Relaxed crystal structures

Zr2AlSi (Amm2), relaxed in r2SCAN:
{"group": "Amm2", "cell": {"a": 3.846, "b": 3.835, "c": 10.187}, "sites": [["Zr", "2a", 0, 0, 0.145], ["Si", "2a", 0, 0, 0.4213], ["Zr", "2b", 0.5, 0, 0.8547], ["Al", "2b", 0.5, 0, 0.5776]]}

La2AlAs (Cmcm), relaxed in r2SCAN:
{"group": "Cmcm", "cell": {"a": 4.449, "b": 25.234, "c": 4.361}, "sites": [["La", "4c", 0, 0.0692, 0.25], ["La", "4c", 0, 0.3099, 0.25], ["Al", "4c", 0, 0.4695, 0.25], ["As", "4c", 0, 0.1895, 0.25]]}

Th2AlAs (Cmcm), relaxed in r2SCAN:
{"group": "Cmcm", "cell": {"a": 4.383, "b": 23.75, "c": 4.215}, "sites": [["Th", "4c", 0, 0.0676, 0.25], ["Th", "4c", 0, 0.3159, 0.25], ["Al", "4c", 0, 0.4643, 0.25], ["As", "4c", 0, 0.1918, 0.25]]}

Th2AlAs (Pmmn), no spin, relaxed in r2SCAN:
{"group": "Pmmn", "origin": 2, "cell": {"a": 4.37, "b": 4.206, "c": 23.67}, "sites": [["Th", "2b", 0.25, 0.75, 0.0502], ["Al", "2b", 0.25, 0.75, 0.9117], ["Al", "2a", 0.25, 0.25, 0.8418], ["Th", "2a", 0.25, 0.25, 0.1895], ["As", "2a", 0.25, 0.25, 0.3134], ["Th", "2a", 0.25, 0.25, 0.6932], ["Th", "2a", 0.25, 0.25, 0.4367], ["As", "2a", 0.25, 0.25, 0.5645]]}

Zr2AlSi (I41md), relaxed in r2SCAN:
{"group": "I4_1md", "cell": {"a": 3.839, "c": 20.39}, "sites": [["Si", "4a", 0, 0, 0], ["Al", "4a", 0, 0, 0.328], ["Zr", "4a", 0, 0, 0.4668], ["Zr", "4a", 0, 0, 0.8618]]}

Zr2AlSi (P21/m), no spin, relaxed in r2SCAN:
{"group": "P2_1/m", "cell": {"a": 7.744, "b": 3.822, "c": 5.445, "beta": 111.04}, "sites": [["Si", "2e", 0.7916, 0.25, 0.1534], ["Al", "2e", 0.2887, 0.25, 0.1647], ["Zr", "2e", 0.067, 0.75, 0.2945], ["Zr", "2e", 0.5779, 0.75, 0.2792]]}
